Relaxed point defects in Ba2IrNbO6 (Fm-3m)

Each is one defect in a periodic cell, named by the atoms that it adds and removes. Nearby atoms may have rearranged, and its site needn't be the most stable one. Unless it was free, the lattice is the bulk crystal's, which may come from another functional.

Ba in place of one O atom (Ba13Ir6Nb6O35, charge -1, atomic moments summing to 0.9 μB), loosely relaxed in r2SCAN:
60
Lattice="8.1134 4.0567 -4.0567 4.0567 -8.1134 -4.0567 -4.0567 -4.0567 -8.1134" pbc="T T T"
Ba 6.094 -5.943 -14.085
Ir 4.107 -8.149 -12.171
O 2.096 -7.969 -12.173
O 6.105 -4.119 -12.171
O 4.277 -2.215 -12.172
O 6.154 -8.173 -12.11
O 4.142 -6.136 -12.13
O 8.169 -6.101 -12.094
Nb 4.113 -4.101 -12.121
Ir 8.122 -4.049 -12.129
O 0.096 -8.086 -10.166
O 7.711 -4.077 -10.159
O 4.048 -8.132 -10.145
Ba 2.088 -6.11 -10.143
Ba 6.132 -6.12 -10.129
O -0.288 -4.087 -10.088
O 4.088 -4.131 -10.12
Ba 1.951 -2.246 -10.046
O 4.086 0.026 -10.023
Ba 2.067 -9.982 -9.942
Ba 6.09 -2.181 -9.945
O 9.895 -4.101 -9.191
Ba -2.786 -4.069 -8.152
Nb 8.279 -4.058 -8.17
O 8.176 -2.055 -8.165
O 2.092 -8.058 -8.085
Nb 4.112 -8.097 -8.113
O -0.085 -6.055 -8.126
O 4.126 -6.097 -8.142
O 8.14 -6.063 -8.134
Nb 0.183 -4.098 -8.104
Ir 4.13 -4.056 -8.088
O -0.106 -2.117 -8.107
O 4.084 -2.02 -8.058
Nb 4.076 -0.011 -8.057
O 6.083 -0.028 -8.131
O 2.104 -4.1 -7.996
O 6.153 -4.011 -8.041
Ir 10.805 -4.114 -7.486
Ba 6.196 -5.885 -6.272
O 4.288 -8.113 -6.234
O -0.289 -4.072 -6.164
Ba 2.17 -5.983 -6.068
O 8.152 -4.064 -6.107
O 4.136 -3.959 -6.062
Ba 2.069 -2.008 -6.061
Ba 6.193 -2.031 -6.089
O 4.156 -0.033 -6.067
Ba 6.205 1.841 -6.093
O 8.146 -0.077 -6.025
O 2.056 -0.021 -4.195
O 4.344 -5.912 -4.128
Ir 0.028 -4.078 -4.1
O 2.119 -4.072 -4.094
Nb 4.172 -4.025 -4.071
O 0.035 -2.008 -4.089
O 4.094 -2.012 -4.039
Ir 4.081 -0.002 -4.036
O 6.151 -0.036 -3.983
Ba 2.076 -2.234 -2.21

Ba in place of one O atom (Ba13Ir6Nb6O35, charge -3, atomic moments summing to 0.9 μB), loosely relaxed in r2SCAN:
60
Lattice="8.1134 4.0567 -4.0567 4.0567 -8.1134 -4.0567 -4.0567 -4.0567 -8.1134" pbc="T T T"
Ba 5.955 -5.991 -13.939
O 1.078 -9.974 -12.184
Ir 4.081 -8.123 -12.17
O 2.087 -7.746 -12.152
Ir 8.112 -4.056 -12.165
O 6.171 -8.214 -12.118
O 8.1 -6.166 -12.1
O 6.041 -3.984 -12.115
O 3.826 -2.186 -12.056
Nb 4.008 -4.101 -12.006
O 4.143 -6.116 -11.931
O 0.022 -8.181 -10.168
O 4.029 -8.165 -10.173
O -0.361 -4.133 -10.167
Ba 1.998 -6.186 -10.126
Ba 6.156 -6.122 -10.14
O 8.104 -4.065 -10.12
Ba 2.118 -1.908 -10.132
O 4.118 -4.098 -10.017
O 4.217 -0.198 -9.964
Ba 2.05 -10.095 -9.899
Ba 6.138 -2.211 -9.869
O -0.217 -6.05 -8.322
Nb 0.184 -4.008 -8.296
O -0.056 -2.034 -8.34
Nb 4.101 -8.174 -8.165
Ba -2.781 -4.449 -8.174
O 2.072 -8.153 -8.057
O 4.05 -6.16 -8.118
O 8.213 -6.071 -8.12
O 6.146 -4.107 -8.075
O 10.1 -4.109 -8.145
O 2.113 -3.955 -8.121
Nb 8.189 -4.041 -8.096
O 8.144 -2.076 -8.114
Nb 4.161 -0.034 -8.055
Ir 4.121 -4.111 -8.043
O 4.15 -2.076 -7.968
O 6.139 -0.015 -8.041
O -0.706 -4.06 -6.653
O 4.263 -8.378 -6.289
Ba 1.834 -5.978 -6.31
Ba 6.163 -6.027 -6.333
O 8.165 -4.031 -6.105
Ba 2.091 -2.05 -6.094
O 4.165 -4.107 -6.037
Ba 6.108 -2.022 -5.996
O 4.201 -0.022 -6.047
Ba 6.184 2.005 -6.032
O 7.894 -0.129 -5.76
O 2.031 0.014 -4.281
Ir 0.086 -4.1 -4.173
O 2.109 -4.022 -4.227
O 0.079 -2.059 -4.212
Ir 3.344 -6.722 -4.075
Nb 4.131 -4.239 -4.091
O 3.996 -2.081 -4.072
Ir 4.049 -0.033 -4.047
O 6.053 -0.129 -3.733
Ba 2.055 -2.371 -2.326

Ba in place of one Ir atom (Ba13Ir5Nb6O36, charge -1), loosely relaxed in r2SCAN:
60
Lattice="8.1134 4.0567 -4.0567 4.0567 -8.1134 -4.0567 -4.0567 -4.0567 -8.1134" pbc="T T T"
Ba 6.074 -6.075 -14.195
Ir 4.057 -8.153 -12.205
O 2.014 -8.062 -12.175
O 4.042 -6.172 -12.19
Nb 4.053 -4.193 -12.162
O 6.073 -4.173 -12.165
Ir 8.113 -4.07 -12.176
O 4.138 -2.325 -12.174
O 6.103 -8.128 -12.135
O 8.121 -6.108 -12.1
O -0.008 -8.067 -10.163
O 4.072 -8.144 -10.221
O 4.053 -4.136 -10.156
Ba 2.041 -10.142 -10.129
Ba 2.023 -6.089 -10.141
Ba 6.086 -6.091 -10.139
O 8.059 -4.054 -10.139
O 0.079 -4.049 -10.095
Ba 2.022 -2.047 -10.119
Ba 6.096 -2.037 -10.134
O 4.101 0.008 -9.857
O 2.044 -8.115 -8.205
Nb 4.063 -8.107 -8.237
O 4.053 -6.097 -8.208
O 0.042 -6.085 -8.107
O 8.059 -6.039 -8.105
Nb 0.108 -4.066 -8.103
O 2.076 -4.082 -8.09
Ir 4.052 -4.056 -8.114
O -1.764 -4.019 -8.105
O 6.026 -4.042 -8.141
Nb 7.99 -4.049 -8.119
O 9.859 -3.981 -8.094
O 0.097 -2.073 -8.125
O 8.02 -2.026 -8.12
Ir 8.111 0.006 -8.101
O 4.058 -2.012 -8.035
Nb 4.053 -0.006 -7.986
O 6.071 0.012 -8.013
O 4.022 -8.067 -6.366
Ba 2.016 -6.077 -6.092
Ba 6.086 -6.071 -6.099
O 0.058 -4.06 -6.083
O 8.02 -4.071 -6.127
O 4.051 -3.973 -6.07
Ba 2.029 -2.03 -6.079
Ba 6.08 -2.03 -6.08
O 8.114 -0.071 -6.061
Ba 6.075 2.028 -6.099
O 4.048 0.024 -6.001
O 4.074 -5.814 -4.08
O 2.044 -3.993 -4.051
Nb 4.062 -3.941 -4.061
O 0.007 -2.004 -4.096
O 2.015 0.011 -4.088
Ba 8.095 4.027 -4.056
O 4.059 -1.952 -4.027
Ir 4.059 0.035 -4.017
O 6.104 -0.025 -4.044
Ba 2.041 -2.046 -2.03

Ir in place of one O atom (Ba12Ir7Nb6O35, charge +1), loosely relaxed in r2SCAN:
60
Lattice="8.1134 4.0567 -4.0567 4.0567 -8.1134 -4.0567 -4.0567 -4.0567 -8.1134" pbc="T T T"
Ba 6.046 -6.1 -14.213
Ir 4.022 -8.181 -12.159
O 6.066 -8.183 -12.155
O 4.071 -6.098 -12.191
Nb 4.07 -4.072 -12.194
O 6.059 -4.07 -12.201
Ir 8.093 -4.072 -12.152
O 4.06 -2.045 -12.178
O 1.97 -8.165 -12.142
O 8.008 -6.125 -12.117
Ba 2.135 -6.153 -10.25
O -0.066 -8.07 -10.166
Ba 6.093 -6.119 -10.162
O 0.11 -4.124 -10.23
O 4.073 -4.083 -10.189
Ba 2.05 -2.002 -10.184
O 4.041 -8.124 -10.087
O 8.086 -4.067 -10.122
Ba 6.084 -2.115 -10.097
O 3.911 -0.002 -10.113
Ba 1.902 -9.815 -9.773
Nb 0.282 -4.273 -8.34
O 0.079 -6.151 -8.167
Nb 4.112 -8.078 -8.064
O 4.114 -6.102 -8.121
O 8.117 -6.085 -8.131
Ir -3.996 -4.052 -8.098
O 2.161 -4.059 -8.108
Ir 4.134 -4.064 -8.124
O 6.14 -4.061 -8.116
Nb 8.115 -4.066 -8.124
O 10.069 -4.093 -8.15
O -0.087 -2.146 -8.105
O 4.078 -2.025 -8.126
O 8.097 -2.044 -8.143
Nb 4.021 -0.033 -8.118
O 6.019 0.025 -8.144
O 2.059 -8.003 -7.984
Ir -1.804 -3.547 -7.611
Ba 6.118 -6.025 -6.168
O -0.093 -4.037 -6.205
O 4.112 -8.092 -6.073
O 4.085 -4.072 -6.078
O 8.11 -4.09 -6.102
Ba 1.977 -2.047 -6.103
Ba 6.092 -2.035 -6.105
O 4.038 -0.027 -6.133
O 8.119 0.003 -6.099
Ba 6.075 2.02 -6.06
Ba 2.039 -6.104 -6.032
Nb 4.03 -4.064 -4.081
Ir -0.046 -4.037 -4.109
O 2.013 -4.018 -4.11
O 4.07 -2.068 -4.098
O 2.033 -0.031 -4.057
Ir 4.082 -0.027 -4.113
O 6.127 -0.017 -4.108
O 3.912 -6.059 -4.039
O -0.029 -1.979 -4.025
Ba 2.004 -2.073 -2.069

Ir in place of one O atom (Ba12Ir7Nb6O35, charge -1), loosely relaxed in r2SCAN:
60
Lattice="8.1134 4.0567 -4.0567 4.0567 -8.1134 -4.0567 -4.0567 -4.0567 -8.1134" pbc="T T T"
Ba 6.051 -6.082 -14.203
O 2.016 -8.116 -12.155
Ir 4.052 -8.075 -12.151
O 6.091 -8.092 -12.151
O 8.083 -6.103 -12.173
O 4.064 -6.034 -12.159
Nb 4.051 -4.021 -12.171
O 6.037 -4.01 -12.187
Ir 8.079 -4.045 -12.184
O 3.901 -2.043 -12.182
O -0.009 -8.136 -10.187
O 4.054 -4.062 -10.156
O 0.212 -3.964 -10.157
Ba 2.061 -1.999 -10.154
Ba 2.035 -10.193 -10.144
O 4.054 -8.091 -10.11
Ba 2.005 -6.067 -10.142
Ba 6.069 -6.091 -10.138
O 8.054 -4.069 -10.12
O 3.974 0.034 -10.108
Ba 6.065 -2.147 -9.843
O 2.017 -8.108 -8.146
Nb 4.018 -8.102 -8.108
O -0.003 -6.059 -8.129
O 4.058 -6.112 -8.112
O 8.123 -6.089 -8.112
Ir -1.92 -4.821 -8.133
Ir 4.1 -4.08 -8.096
Nb 8.087 -4.099 -8.075
O 2.131 -4.039 -8.104
O 9.98 -4.005 -8.112
Ir 12.087 -4.021 -8.121
Nb 0.148 -3.922 -8.117
O 8.06 -2.054 -8.075
O -0.008 -1.971 -8.104
O 4.045 -2.006 -8.072
Nb 4.034 0.025 -8.119
O 6.05 0.029 -8.104
O 6.114 -4.156 -8.048
O 3.948 -8.1 -6.122
Ba 6.09 -6.17 -6.066
Ba 1.965 -6.098 -6.093
O 4.097 -4.088 -6.066
O 8.095 -4.063 -6.076
O 0.187 -3.967 -6.08
Ba 2.065 -1.997 -6.082
O 4.029 0.005 -6.118
O 8.068 -0.013 -6.063
Ba 6.055 2.042 -6.091
Ba 6.087 -2.021 -6.047
O 4.066 -6.068 -4.065
Ir -0.004 -4.058 -4.067
O 2.056 -4.145 -4.116
Nb 4.091 -4.111 -4.085
O 4.068 -2.074 -4.093
O -0.034 -2.002 -4.083
Ir 4.066 -0.008 -4.063
O 6.098 -0.029 -4.089
O 1.991 -0.002 -4.04
Ba 2.02 -2.18 -2.329

Ir in place of one O atom (Ba12Ir7Nb6O35, charge -3), loosely relaxed in r2SCAN:
60
Lattice="8.1134 4.0567 -4.0567 4.0567 -8.1134 -4.0567 -4.0567 -4.0567 -8.1134" pbc="T T T"
Ba 6.115 -6.027 -14.145
O 2.044 -8.019 -12.177
O 8.129 -6.158 -12.245
O 4.036 -6.109 -12.161
Nb 4.094 -4.121 -12.167
O 4.217 -2.231 -12.153
Ir 4.097 -8.121 -12.145
O 6.114 -4.184 -12.129
O 6.111 -8.097 -12.041
O 0.021 -8.073 -10.157
O 4.106 -4.157 -10.151
O 0.118 -4.094 -10.15
Ba 6.12 -2.086 -10.18
Ba 2.105 -10.019 -10.096
O 4.105 -8.089 -10.078
Ba 2.035 -6.065 -10.11
Ba 6.123 -6.126 -10.104
O 8.182 -4.104 -10.13
Ba 2.007 -2.213 -10.068
O 3.69 -0.171 -10.138
O 2.069 -8.064 -8.19
Nb 4.017 -0.058 -8.198
O 6.038 0.012 -8.249
Ir 0.038 -8.144 -8.118
O 0.08 -6.122 -8.095
O 8.224 -6.018 -8.115
Ir 11.5 -4.458 -8.129
O 2.124 -4.092 -8.125
Ir 4.128 -4.07 -8.106
O 6.191 -4.097 -8.13
Nb -0.073 -4.047 -8.095
Nb 8.158 -3.998 -8.128
Ir -2.325 -3.855 -8.113
O 9.956 -3.248 -8.147
O 0.28 -2.033 -8.091
O 4.091 -2.037 -8.115
O 7.82 -2.006 -8.116
Ir 8.106 -0.009 -8.125
Nb 4.061 -8.127 -8.034
O 4.131 -6.122 -8.04
Ba 2.068 -5.975 -6.189
Ba 6.028 1.872 -6.192
O 3.73 -8.298 -6.102
Ba 6.196 -5.954 -6.134
O 0.146 -4.057 -6.076
O 4.093 -3.965 -6.065
O 8.208 -4.05 -6.098
Ba 2.048 -2.043 -6.074
Ba 6.081 -2.025 -6.077
O 4.075 -0.024 -6.145
O 8.106 -0.048 -6.061
O 4.184 -5.915 -4.089
Nb 4.084 -4.05 -4.053
O 0.063 -2.009 -4.081
Ir 4.079 0.017 -4.061
O 6.125 -0.027 -4.089
O 2.055 -4.07 -4.033
O 4.052 -1.996 -4.047
O 2.018 0.019 -3.941
Ba 2.069 -2.059 -2.025

Ir in place of one Ba atom (Ba11Ir7Nb6O36, charge +1), loosely relaxed in r2SCAN:
60
Lattice="8.1134 4.0567 -4.0567 4.0567 -8.1134 -4.0567 -4.0567 -4.0567 -8.1134" pbc="T T T"
Ba 6.092 -6.116 -14.22
O 6.122 -8.103 -12.282
O 4.072 -6.043 -12.275
Ir 4.083 -8.085 -12.206
O 8.084 -6.117 -12.174
Nb 4.046 -4.05 -12.198
O 4.04 -2.055 -12.164
O 6.057 -4.026 -12.117
O 2.052 -8.306 -11.757
O -0.158 -8.116 -10.17
O 4.123 -8.036 -10.195
Ba 6.123 -6.062 -10.191
Ba 1.982 -6.015 -10.158
O 4.009 -4.105 -10.172
O 4.068 -0.02 -10.165
Ir 2.74 -9.435 -10.061
O 8.167 -4.054 -10.146
O 0 -3.959 -10.081
Ba 2.038 -2.039 -10.145
Ba 6.05 -2.035 -10.138
O 2.036 -8.297 -8.425
Ir -0.006 -8.145 -8.164
O 0.019 -6.084 -8.177
O -2.028 -4.112 -8.172
O 6.098 -4.083 -8.165
Nb 4.099 0.034 -8.199
O 4.018 -6.129 -8.075
O 8.079 -6.082 -8.149
Ir 4.049 -4.067 -8.108
Nb 8.103 -4.084 -8.129
O 10.106 -4.088 -8.099
O 1.971 -4.012 -8.076
O 8.126 -2.069 -8.064
O 4.061 -2.023 -8.148
O 6.06 -0.056 -8.098
Nb 4.113 -8.058 -8.029
Nb -0.065 -4.107 -8.046
O -0.184 -2.002 -7.717
O 3.978 -8.19 -6.126
Ba 1.989 -6.079 -6.059
O -0.013 -4.218 -6.107
O 8.051 -4.136 -6.126
Ba 2.117 -2.045 -6.126
Ba 6.071 -2.018 -6.117
O 4.031 -0.026 -6.128
O 8.12 0.08 -6.09
Ba 6.041 1.987 -6.136
Ba 6.107 -6.064 -5.984
O 4.165 -4.056 -6.029
O -0.172 -2.021 -4.359
O 3.994 -6.082 -4.106
Ir -0.032 -4.068 -4.103
O 2.034 -4.024 -4.137
Ir 4.049 -0.011 -4.055
O 6.088 0.012 -4.084
Ir 8.099 4.043 -4.066
Nb 4.01 -4.116 -4.002
O 4.115 -2.085 -4.041
O 1.987 -0.051 -4.023
Ba 2.041 -2.063 -2.01

Ir in place of one Nb atom (Ba12Ir7Nb5O36, charge -2), loosely relaxed in r2SCAN:
60
Lattice="8.1134 4.0567 -4.0567 4.0567 -8.1134 -4.0567 -4.0567 -4.0567 -8.1134" pbc="T T T"
Ba 6.082 -6.087 -14.197
Ir 4.047 -8.124 -12.192
O 6.102 -8.131 -12.244
O 4.062 -6.071 -12.18
O 8.067 -6.103 -12.163
Nb 4.053 -4.063 -12.175
Ir 8.099 -4.056 -12.169
O 4.051 -2.052 -12.174
Ir 4.06 -0.001 -12.154
O 1.995 -8.11 -12.133
O 6.044 -4.047 -12.114
O -0.07 -8.106 -10.161
O 4.316 -8.054 -10.168
O 4.028 -4.04 -10.161
Ba 2.082 -10.137 -10.133
Ba 2.086 -6.162 -10.098
Ba 6.037 -6.123 -10.062
O 0.075 -4.066 -10.121
O 8.145 -4.058 -10.12
Ba 2.032 -2.032 -10.142
Ba 6.085 -2.028 -10.147
O 4.11 0 -10.096
O 2.014 -8.292 -8.375
O -1.999 -4.073 -8.156
Ir 4.053 -8.12 -8.119
O 0.023 -6.058 -8.102
O 3.806 -6.063 -8.112
O 8.15 -6.073 -8.124
Nb 0.015 -4.053 -8.129
O 6.101 -4.084 -8.147
Nb 8.117 -4.079 -8.118
O 2.004 -3.986 -8.073
Ir 4.05 -4.032 -8.107
O -0.03 -2.053 -8.134
O 8.07 -2.084 -8.119
O 4.092 -1.979 -8.102
Nb 4.05 0.011 -8.101
O 6.063 0.021 -8.082
Ir 8.113 -0.029 -8.12
O 10.12 -4.051 -8.035
Ba 6.158 2.095 -6.173
O 3.795 -8.025 -6.067
Ba 2.041 -6.103 -6.121
Ba 5.987 -6.116 -6.112
O -0.035 -4.054 -6.114
O 8.059 -4.078 -6.13
O 4.075 -4.043 -6.054
Ba 6.08 -2.036 -6.081
O 4.025 -0.001 -6.103
O 8.142 -0.034 -6.067
Ba 1.98 -1.976 -6.016
O 2.048 -4.113 -4.089
O 4.042 -2.056 -4.063
Ir 4.076 -0.004 -4.056
O 6.126 -0.012 -4.11
O 4.076 -6.063 -4.022
Nb 4.042 -4.056 -4.044
O 0.217 -2.06 -3.938
O 2.045 0.113 -3.794
Ba 2 -1.972 -2.046

Ir in place of one Nb atom (Ba12Ir7Nb5O36, charge -1, atomic moments summing to 1 μB), loosely relaxed in r2SCAN:
60
Lattice="8.1134 4.0567 -4.0567 4.0567 -8.1134 -4.0567 -4.0567 -4.0567 -8.1134" pbc="T T T"
Ba 6.078 -6.078 -14.192
Ir 4.052 -8.118 -12.164
O 6.106 -8.136 -12.227
O 4.067 -6.067 -12.165
O 8.063 -6.109 -12.164
Nb 4.054 -4.057 -12.168
Ir 8.098 -4.057 -12.166
O 4.042 -2.047 -12.17
O 1.998 -8.099 -12.12
O 6.045 -4.039 -12.12
O -0.067 -8.106 -10.158
O 4.033 -4.051 -10.157
Ba 2.07 -10.145 -10.146
O 4.323 -8.108 -10.118
Ba 2.049 -6.142 -10.115
Ba 6.058 -6.115 -10.074
O 0.067 -4.064 -10.12
O 8.137 -4.051 -10.111
Ba 2.033 -2.034 -10.142
Ba 6.085 -2.029 -10.148
O 4.096 0.002 -10.12
O 2.018 -8.299 -8.371
O -2.002 -4.073 -8.16
Ir 4.054 -8.113 -8.111
O 0.02 -6.062 -8.103
O 3.801 -6.104 -8.117
O 8.157 -6.061 -8.114
Nb 0.013 -4.061 -8.126
Ir 4.056 -4.058 -8.105
O 6.107 -4.086 -8.131
Nb 8.116 -4.068 -8.111
O 2.008 -4.012 -8.079
O -0.022 -2.053 -8.127
O 8.068 -2.053 -8.109
O 4.097 -2.005 -8.113
Nb 4.049 0.01 -8.11
O 6.059 0.028 -8.091
O 10.117 -4.034 -8.049
Ba 6.109 2.061 -6.15
O 3.787 -8.117 -6.104
Ba 2.028 -6.104 -6.103
Ba 6.037 -6.087 -6.08
O -0.028 -4.06 -6.112
O 4.08 -4.055 -6.053
O 8.07 -4.06 -6.102
Ba 2.024 -2.009 -6.06
Ba 6.081 -2.032 -6.076
O 4.029 -0.005 -6.11
O 8.132 -0.007 -6.065
Ir 4.057 -8.11 -4.058
Ir -0.004 -4.057 -4.06
O 2.045 -4.1 -4.084
O 4.035 -2.051 -4.062
Ir 4.068 0 -4.056
O 6.12 -0.018 -4.102
O 4.073 -6.061 -4.038
Nb 4.04 -4.052 -4.039
O 0.247 -2.01 -4.048
O 2.035 0.167 -3.785
Ba 2.002 -1.973 -2.049

Ir in place of one Nb atom (Ba12Ir7Nb5O36, charge -3, atomic moments summing to 1 μB), loosely relaxed in r2SCAN:
60
Lattice="8.1134 4.0567 -4.0567 4.0567 -8.1134 -4.0567 -4.0567 -4.0567 -8.1134" pbc="T T T"
Ba 6.081 -6.083 -14.197
O 6.103 -8.142 -12.253
Ir 4.044 -8.129 -12.201
O 4.076 -6.079 -12.177
O 8.049 -6.101 -12.166
Nb 4.054 -4.063 -12.173
Ir 8.065 -4.055 -12.172
O 4.035 -2.043 -12.173
O 1.995 -8.105 -12.124
O 6.007 -4.024 -12.085
Ir 4.062 0.004 -12.142
O -0.091 -8.104 -10.165
O 4.292 -8.085 -10.178
O 3.996 -4.036 -10.151
Ba 2.092 -10.102 -10.101
Ba 2.088 -6.171 -10.081
Ba 6.025 -6.144 -10.051
O 0.088 -4.069 -10.116
O 8.138 -4.065 -10.12
Ba 2.031 -2.037 -10.143
Ba 6.079 -2.032 -10.148
O 4.119 0.006 -10.089
O 1.979 -8.254 -8.299
O -2 -4.076 -8.159
O 6.101 -4.097 -8.156
Ir 4.052 -8.125 -8.12
O 0.021 -6.054 -8.101
O 8.167 -6.074 -8.12
O 3.838 -6.05 -8.113
Nb 0.008 -4.053 -8.125
Nb 8.115 -4.085 -8.125
O 1.999 -3.971 -8.056
Ir 4.047 -4.023 -8.102
O -0.043 -2.054 -8.139
O 8.056 -2.095 -8.129
O 4.106 -1.968 -8.097
Nb 4.05 0.02 -8.095
O 6.063 0.037 -8.072
Ir 8.116 -0.038 -8.125
O 10.118 -4.039 -8.03
Ba 6.165 2.11 -6.18
O 3.834 -8.017 -6.057
Ba 2.048 -6.125 -6.143
Ba 5.981 -6.146 -6.142
O -0.045 -4.052 -6.116
O 8.048 -4.078 -6.137
O 4.089 -4.046 -6.052
Ba 6.086 -2.031 -6.077
O 4.032 0.005 -6.102
O 8.172 -0.038 -6.076
Ba 1.983 -1.963 -5.998
O 2.053 -4.133 -4.11
O 4.043 -2.061 -4.061
Ir 4.106 -0.005 -4.052
O 6.161 -0.033 -4.138
O 4.09 -6.063 -4.016
Nb 4.047 -4.057 -4.045
O 0.203 -2.074 -3.944
O 2.075 0.094 -3.884
Ba 1.993 -1.957 -2.064

Nb in place of one O atom (Ba12Ir6Nb7O35, charge +1, atomic moments summing to 1.8 μB), loosely relaxed in r2SCAN:
60
Lattice="8.1134 4.0567 -4.0567 4.0567 -8.1134 -4.0567 -4.0567 -4.0567 -8.1134" pbc="T T T"
Ba 6.06 -6.138 -14.19
O 2.033 -8.109 -12.17
O 6.049 -4.111 -12.239
Ir 8.076 -4.025 -12.164
O 4.302 -1.998 -12.163
Ir 0.043 -12.106 -12.078
Ir 4.061 -8.056 -12.135
O 6.101 -8.058 -12.103
O 8.145 -6.086 -12.132
O 4.008 -6.029 -12.128
Nb 4.067 -4.067 -12.129
O 0.002 -8.139 -10.192
O 4.097 -4.042 -10.152
Ba 2.051 -1.984 -10.15
Ba 1.974 -10.109 -10.074
O 4.012 -8.081 -10.093
Ba 1.936 -6.06 -10.111
Ba 6.097 -6.073 -10.126
O 8.046 -4.045 -10.114
O 4.004 0.037 -10.054
O -0.253 -4.066 -10.031
Ba 6.058 -2.055 -9.99
Nb -1.918 -4.797 -8.825
O 2.087 -4.168 -8.213
Nb 4.074 -8.102 -8.13
O 4.106 -6.119 -8.097
O 8.062 -6.07 -8.075
O -0.262 -5.992 -8.083
Ir 4.087 -4.069 -8.116
Nb 8.092 -4.058 -8.103
O 10.012 -4.064 -8.108
O 6.099 -4.026 -8.067
O 8.076 -2.059 -8.095
O 4.019 -2.002 -8.079
O 0.029 -1.939 -8.079
Nb 4.05 0.033 -8.068
O 6.038 0.004 -8.074
Ir 8.056 -0.043 -8.108
O 2.057 -8.064 -8.023
Nb 0.157 -3.852 -7.915
Ba 2.029 -6.153 -6.081
Ba 6.117 -5.979 -6.136
O 4.08 -4.073 -6.086
O 8.126 -4.034 -6.071
Ba 2.113 -1.987 -6.094
Ba 6.081 -2.001 -6.055
O 4.091 0.02 -6.067
O 4.336 -8.143 -6.034
O -0.026 -4.045 -6.023
O 7.993 -0.053 -6.036
Ba 6.091 2.057 -6.039
O 2.029 -4.249 -4.244
Nb 4.14 -4.125 -4.119
O 4.061 -2.084 -4.084
O -0.102 -2.017 -4.099
O 1.997 -0.092 -4.107
O 4.089 -6.056 -4.049
Ir 4.026 -0.005 -4.006
O 6.107 0.106 -3.963
Ba 1.923 -2.564 -2.541

Nb in place of one O atom (Ba12Ir6Nb7O35, charge +3), loosely relaxed in r2SCAN:
60
Lattice="8.1134 4.0567 -4.0567 4.0567 -8.1134 -4.0567 -4.0567 -4.0567 -8.1134" pbc="T T T"
Ba 6.064 -6.125 -14.183
O 2.036 -8.13 -12.182
O 6.039 -4.116 -12.242
Ir 8.057 -4.011 -12.159
O 4.398 -1.98 -12.171
Ir 4.064 -8.075 -12.149
O 6.106 -8.052 -12.092
O 4.009 -6.054 -12.141
O 8.152 -6.063 -12.11
Nb 4.064 -4.115 -12.133
O -0.003 -8.13 -10.194
O 4.088 -4.049 -10.162
Ba 2.069 -1.971 -10.158
O 4.007 -8.083 -10.108
Ba 1.942 -6.078 -10.133
Ba 6.111 -6.062 -10.118
O 8.051 -4.035 -10.108
Ba 1.96 -10.083 -10.038
O -0.384 -4.07 -9.99
O 4.001 0.055 -10.049
Ba 6.042 -2.094 -9.932
Nb -2.025 -4.819 -8.827
Nb 4.067 -8.101 -8.176
O 2.066 -4.196 -8.236
O 4.102 -6.123 -8.095
O 8.073 -6.067 -8.068
O -0.405 -5.955 -8.099
Ir 4.079 -4.074 -8.121
Nb 8.12 -4.058 -8.104
O 10.078 -4.085 -8.129
O 6.101 -4.028 -8.061
O 8.099 -2.066 -8.097
O 0.031 -1.961 -8.07
O 4.006 -1.995 -8.074
O 6.029 0.003 -8.089
Ir 8.044 -0.047 -8.125
O 2.055 -8.051 -8.02
Ir -3.96 -3.977 -7.992
Nb 4.048 0.045 -8.039
Nb 0.198 -3.841 -7.914
Ba 6.106 -5.927 -6.177
Ba 2.043 -6.161 -6.066
O 4.066 -4.074 -6.088
O -0.029 -4.036 -6.053
O 8.155 -4.044 -6.079
Ba 2.136 -1.969 -6.08
Ba 6.086 -2.003 -6.065
O 8.002 -0.055 -6.053
O 4.417 -8.166 -6.001
O 4.112 0.018 -6.039
Ba 6.098 2.052 -6.044
O 2.027 -4.24 -4.246
Nb 4.151 -4.108 -4.123
O 4.066 -2.082 -4.08
O -0.105 -2.016 -4.106
O 1.991 -0.095 -4.103
O 4.077 -6.057 -4.034
Ir 4.018 0.001 -3.99
O 6.114 0.11 -3.964
Ba 1.923 -2.582 -2.575

Nb in place of one O atom (Ba12Ir6Nb7O35, charge -1), loosely relaxed in r2SCAN:
60
Lattice="8.1134 4.0567 -4.0567 4.0567 -8.1134 -4.0567 -4.0567 -4.0567 -8.1134" pbc="T T T"
Ba 6.076 -6.125 -14.239
O 6.084 -8.214 -12.252
Ir 4.029 -8.142 -12.167
O 4.071 -6.058 -12.202
Nb 4.063 -4.066 -12.201
O 6.062 -4.095 -12.189
O 4.05 -2.075 -12.188
O 1.991 -8.07 -12.103
O 7.977 -6.162 -12.13
Ir 8.084 -4.102 -12.146
O 0.1 -4.087 -10.303
O -0.097 -8.078 -10.169
Ba 2.092 -6.073 -10.19
Ba 6.083 -6.128 -10.176
O 4.036 -4.08 -10.178
Ba 6.1 -2.141 -10.156
Ba 2.033 -2.036 -10.165
O 4.044 -8.093 -10.089
O 8.063 -4.082 -10.131
O 4.11 -0.029 -10.147
Ba 1.895 -9.706 -9.704
Nb 0.129 -4.288 -8.361
O 8.107 -6.101 -8.154
O 6.122 -4.114 -8.178
O 9.997 -4.099 -8.17
Nb 4.052 -0.054 -8.15
O 0.067 -6.214 -8.143
O 4.09 -6.099 -8.108
Ir -3.987 -4.093 -8.141
Ir 4.107 -4.064 -8.117
Nb 8.097 -4.064 -8.119
O -0.155 -2.085 -8.131
O 8.068 -2.05 -8.128
O 4.119 -2.036 -8.147
O 6.046 0.056 -8.086
Nb 4.128 -8.071 -8.047
O 2.128 -3.949 -7.998
O 2.054 -7.989 -7.914
Nb -1.735 -3.4 -7.453
Ba 6.147 -6.074 -6.181
O 4.007 -0.053 -6.177
O 4.137 -8.105 -6.101
Ba 2.023 -6.065 -6.057
O -0.166 -4.109 -6.145
O 4.129 -4.077 -6.075
O 8.074 -4.078 -6.108
Ba 1.936 -2.071 -6.135
Ba 6.088 -2.03 -6.105
O 8.147 0.001 -6.07
Ba 6.067 2.027 -6.043
Ir 4.071 -0.037 -4.16
O 4.156 -6.08 -4.059
Ir -0.028 -4.052 -4.088
O 2.046 -4.106 -4.12
Nb 4.065 -4.069 -4.091
O 4.031 -2.076 -4.12
O 2.038 -0.015 -4.086
O 6.113 -0.032 -4.136
O -0.003 -1.981 -4.037
Ba 2.016 -2.061 -2.052
